Relaxed structures from a DFT study of gaseous SiEt; name: ethylsilicon

They can include metastable forms and fragments. An ion may have rearranged or come apart. Learned potentials proposed many of the starting structures.

The neutral form of SiEt (2 C, 5 H and 1 Si atoms, doublet), relaxed in ωB97X-D3(BJ):
8
pbc="F F F"
Si 0.62 -0.485 2.111
C -0.653 0.294 -0.418
C 0.609 -0.288 0.231
H -1.508 -0.373 -0.279
H -0.917 1.255 0.032
H -0.525 0.448 -1.493
H 1.472 0.381 0.061
H 0.902 -1.232 -0.246

The cation of SiEt (2 C, 5 H and 1 Si atoms, charge +1, singlet), relaxed in ωB97X-D3(BJ):
8
pbc="F F F"
Si -0.073 -0.914 1.568
C -0.576 0.294 -0.315
C 0.813 -0.233 0.139
H -1.427 0.032 0.401
H -0.62 1.381 -0.345
H -0.907 -0.156 -1.249
H 1.537 0.556 0.348
H 1.253 -0.96 -0.546

The anion of SiEt (2 C, 5 H and 1 Si atoms, charge -1, triplet), relaxed in ωB97X-D3(BJ):
8
pbc="F F F"
Si 0.542 -0.538 2.16
C -0.635 0.295 -0.412
C 0.648 -0.267 0.212
H -1.481 -0.375 -0.22
H -0.891 1.26 0.039
H -0.561 0.441 -1.501
H 1.484 0.41 -0.009
H 0.895 -1.224 -0.269
